Mg3SbAsP4 (P-43m)

This crystal was built from Zn3Sb2P4 (P-43m; itself a randomly generated crystal) by replacing Zn by Mg, then replacing 50% of the Sb by As in an ordered pattern.

The geometry is from PBEsol (VASP, 370 eV cutoff) under symmetry constraints. Values from the machine-learned potential PET-MAD-S 1.6 and PBE (GPAW) follow a separate relaxation.

Computing times, on virtual CPUs of a shared server
Method | k-points | One run
PBEsol (VASP) | 5×5×5 | not given
PBE (GPAW) | 5×5×5 | 65 s on 2 CPUs
r2SCAN (VASP) | 5×5×5 | not given
PET-MAD-S 1.6 | n/a | under 1 s on 1 CPU
One run is the wall time to compute the 9-atom cell from scratch, at fixed geometry with those k-points, plus any analysis of its bands, orbitals and charges, which differs between methods.

The density of states is a broadened average over interpolated bands, and can be 20% or more from the value at the Fermi level itself. PBEsol: This metal's shear constants change too much with the k-mesh or smearing to give. The formation energy's elemental references include orthorhombic P.

Formation energy (eV/atom): PBEsol gives −0.124, PET-MAD-S 1.6 gives −0.183, PBE gives −0.171
Volume per atom (Å³): PBEsol gives 23.84, PET-MAD-S 1.6 gives 23.66, PBE gives 24.49
Density of states within 0.4 eV of E_F (states/eV per atom): PBEsol gives 0.24, PBE gives 0.23

It has no band gap in PBEsol, and the states at the Fermi level are mainly P p, Sb p and As p.

At 0 K, PET-MAD-S 1.6 finds it unstable, with imaginary vibration at the zone centre (down to 121i cm⁻¹).

The crystal is cubic (P-43m). Its primitive cell in POSCAR format:
Mg3SbAsP4
1.0
5.9863 0 0
0 5.9863 0
0 0 5.9863
P Mg As Sb
4 3 1 1
Direct
0.2427 0.2427 0.2427
0.7573 0.7573 0.2427
0.7573 0.2427 0.7573
0.2427 0.7573 0.7573
0 0.5 0
0.5 0 0
0 0 0.5
0 0 0
0.5 0.5 0.5